Relaxed crystal structures

Ba2RhCu (P63/mmc), relaxed in vdW-DF3-opt2:
{"group": "P6_3/mmc", "cell": {"a": 4.392, "c": 16.216}, "sites": [["Ba", "4f", "1/3", "2/3", 0.6265], ["Rh", "2c", "1/3", "2/3", 0.25], ["Cu", "2b", 0, 0, 0.25]]}

Sr2RhCu (P63/mmc), relaxed in vdW-DF3-opt2:
{"group": "P6_3/mmc", "cell": {"a": 4.272, "c": 15.286}, "sites": [["Sr", "4f", "1/3", "2/3", 0.623], ["Rh", "2c", "1/3", "2/3", 0.25], ["Cu", "2b", 0, 0, 0.25]]}

Ba2CuZn (P63/mmc), relaxed in vdW-DF3-opt2:
{"group": "P6_3/mmc", "cell": {"a": 4.512, "c": 16.234}, "sites": [["Ba", "4f", "1/3", "2/3", 0.6211], ["Cu", "2b", 0, 0, 0.25], ["Zn", "2c", "1/3", "2/3", 0.25]]}

LiBa2Cu (P63/mmc), relaxed in vdW-DF3-opt2:
{"group": "P6_3/mmc", "cell": {"a": 4.56, "c": 16.377}, "sites": [["Li", "2c", "1/3", "2/3", 0.25], ["Ba", "4f", "1/3", "2/3", 0.6155], ["Cu", "2b", 0, 0, 0.25]]}

Ba2RhZn (P63/mmc), relaxed in vdW-DF3-opt2:
{"group": "P6_3/mmc", "cell": {"a": 4.443, "c": 16.455}, "sites": [["Ba", "4f", "1/3", "2/3", 0.624], ["Rh", "2c", "1/3", "2/3", 0.25], ["Zn", "2b", 0, 0, 0.25]]}

Ba2RhAg (P63/mmc), relaxed in vdW-DF3-opt2:
{"group": "P6_3/mmc", "cell": {"a": 4.623, "c": 16.037}, "sites": [["Ba", "4f", "1/3", "2/3", 0.626], ["Rh", "2c", "1/3", "2/3", 0.25], ["Ag", "2b", 0, 0, 0.25]]}

Ba2PdCu (P63/mmc), relaxed in vdW-DF3-opt2:
{"group": "P6_3/mmc", "cell": {"a": 4.502, "c": 16.16}, "sites": [["Ba", "4f", "1/3", "2/3", 0.6257], ["Pd", "2c", "1/3", "2/3", 0.25], ["Cu", "2b", 0, 0, 0.25]]}

LiBa2Pd (P63/mmc), relaxed in vdW-DF3-opt2:
{"group": "P6_3/mmc", "cell": {"a": 4.511, "c": 16.332}, "sites": [["Ba", "4f", "1/3", "2/3", 0.618], ["Pd", "2c", "1/3", "2/3", 0.25], ["Li", "2b", 0, 0, 0.25]]}

BaCu (P63/mmc), relaxed in vdW-DF3-opt2:
{"group": "P6_3/mmc", "cell": {"a": 4.431, "c": 16.124}, "sites": [["Ba", "4f", "1/3", "2/3", 0.6227], ["Cu", "2c", "1/3", "2/3", 0.25], ["Cu", "2b", 0, 0, 0.25]]}
